Relaxed structures: P63/mmc K3Sb(0001) on R-3m RbTmO2(0001)

2 cells of K3Sb(0001) on 6 of RbTmO2(0001), with [11-20] along [1-100]; the film is strained by −2.2% and −2.2% in the plane and +0.9% along its normal. The learned potential PET-MAD placed the film on the substrate, for up to three pairs of terminations. DFT then relaxed up to 6 Å on each side of the interface, with the rest of the substrate held and the rest of the film rigid, and the same atoms of each slab alone.

The interface (30 K, 36 O, 18 Rb, 10 Sb and 18 Tm atoms), relaxed in r2SCAN+rVV10:
112
Lattice="-5.1049 -2.9473 0 5.1049 -8.842 0 0 0 60.48" pbc="T T F"
Rb 1.575 -8.917 7.467
Rb -0.126 -5.97 7.467
Rb -1.828 -3.022 7.467
O 3.34 -9.858 9.316
O 1.638 -6.911 9.316
O -0.064 -3.964 9.316
O 0.04 -9.797 9.421
O -1.662 -6.85 9.421
O -3.363 -3.903 9.421
Tm 3.408 -7.854 10.427
Tm 1.707 -4.907 10.427
Tm 0.005 -1.96 10.427
Tm 1.688 -10.812 10.575
Tm -0.013 -7.865 10.575
Tm -1.715 -4.917 10.575
O 5.067 -8.861 11.666
O 1.724 -8.825 11.719
O 0.022 -5.878 11.719
O 3.365 -5.914 11.666
O 1.664 -2.966 11.666
O -1.68 -2.93 11.719
Rb 0 -9.824 13.771
Rb -1.702 -6.877 13.771
Rb 1.702 -6.877 13.771
Rb -3.403 -3.93 13.771
Rb 0 -3.93 13.771
Rb -1.702 -0.982 13.771
O 0 -7.86 15.878
O 3.403 -7.859 15.878
O -1.702 -4.912 15.878
O 1.702 -4.912 15.878
O -3.403 -1.965 15.878
O 0 -1.965 15.878
Tm 1.702 -8.842 17.001
Tm 0 -5.895 17.001
Tm 3.403 -5.895 17.001
Tm -1.702 -2.947 17.001
Tm 1.702 -2.947 17.001
Tm 0 0 17.001
O 0 -9.824 18.124
O -1.702 -6.877 18.124
O 1.702 -6.877 18.124
O -3.403 -3.93 18.124
O 0 -3.93 18.124
O -1.702 -0.982 18.124
Rb 0 -7.86 20.231
Rb 3.403 -7.859 20.231
Rb -1.702 -4.912 20.231
Rb 1.702 -4.912 20.231
Rb -3.403 -1.965 20.231
Rb 0 -1.965 20.231
O -0.001 -11.775 22.375
O -1.692 -8.845 22.378
O 1.692 -8.846 22.373
O -3.389 -5.883 22.368
O 0.002 -5.902 22.357
O -1.71 -2.934 22.365
Tm 0 -9.828 23.482
Tm 3.404 -9.819 23.464
Tm -1.709 -6.855 23.486
Tm 1.694 -6.874 23.454
Tm -3.396 -3.939 23.49
Tm 0.019 -3.917 23.478
O 1.692 -10.804 24.65
O 0.003 -7.851 24.642
O 3.407 -7.858 24.65
O -1.662 -4.893 24.578
O 1.695 -4.943 24.575
O -0.023 -1.936 24.575
K 3.345 -5.798 26.35
K -4.985 -3.118 26.534
Rb -1.641 -2.985 26.535
Rb 1.687 -8.817 26.704
Rb -0.036 -5.809 26.656
Sb 4.023 -7.043 29.473
K 2.271 -4.015 29.636
Sb -1.123 -4.041 29.814
K 2.282 -9.926 30.301
K 0.552 -6.933 31.123
K 0.628 -1.171 31.111
K 3.99 -6.993 33.174
K -1.115 -4.046 33.174
K 2.288 -9.941 34.976
Sb 0.586 -6.993 34.976
K 2.288 -4.046 34.976
Sb 0.586 -1.099 34.976
K 3.99 -6.993 36.777
K -1.115 -4.046 36.777
K 0.586 -6.993 38.569
K 0.586 -1.099 38.569
K 2.288 -9.941 40.37
Sb 3.99 -6.993 40.37
Sb -1.115 -4.046 40.37
K 2.288 -4.046 40.37
K 0.586 -6.993 42.172
K 0.586 -1.099 42.172
K 3.99 -6.993 43.963
K -1.115 -4.046 43.963
K 2.288 -9.941 45.765
Sb 0.586 -6.993 45.765
K 2.288 -4.046 45.765
Sb 0.586 -1.099 45.765
K 3.99 -6.993 47.566
K -1.115 -4.046 47.566
K 0.576 -6.999 49.36
K 0.576 -1.104 49.36
K 2.29 -9.945 51.156
Sb 3.995 -6.991 51.194
Sb -1.11 -4.043 51.194
K 2.29 -4.05 51.156
K 0.588 -6.995 52.962
K 0.588 -1.1 52.962

The strained slab of P63/mmc K3Sb(0001) alone (30 K and 10 Sb atoms), relaxed in r2SCAN+rVV10:
40
Lattice="-5.1049 -2.9473 0 5.1049 -8.842 0 0 0 38.4" pbc="T T F"
K 0.587 -6.976 6.597
K 0.577 -1.083 6.59
K 2.289 -9.93 8.439
Sb 3.987 -6.981 8.372
Sb -1.116 -4.029 8.364
K 2.292 -4.035 8.436
K 0.594 -6.989 10.214
K 0.589 -1.095 10.211
K 3.993 -6.982 12.023
K -1.112 -4.035 12.023
K 2.291 -9.929 13.824
Sb 0.59 -6.982 13.824
K 2.291 -4.035 13.824
Sb 0.59 -1.087 13.824
K 3.993 -6.982 15.625
K -1.112 -4.035 15.625
K 0.59 -6.982 17.417
K 0.59 -1.087 17.417
K 2.291 -9.929 19.218
Sb 3.993 -6.982 19.218
Sb -1.112 -4.035 19.218
K 2.291 -4.035 19.218
K 0.59 -6.982 21.02
K 0.59 -1.087 21.02
K 3.993 -6.982 22.811
K -1.112 -4.035 22.811
K 2.291 -9.929 24.613
Sb 0.59 -6.982 24.613
K 2.291 -4.035 24.613
Sb 0.59 -1.087 24.613
K 3.993 -6.982 26.414
K -1.112 -4.035 26.414
K 0.579 -6.987 28.208
K 0.579 -1.093 28.208
K 2.293 -9.933 30.004
Sb 3.998 -6.979 30.042
Sb -1.107 -4.032 30.042
K 2.293 -4.038 30.004
K 0.591 -6.984 31.81
K 0.591 -1.089 31.81
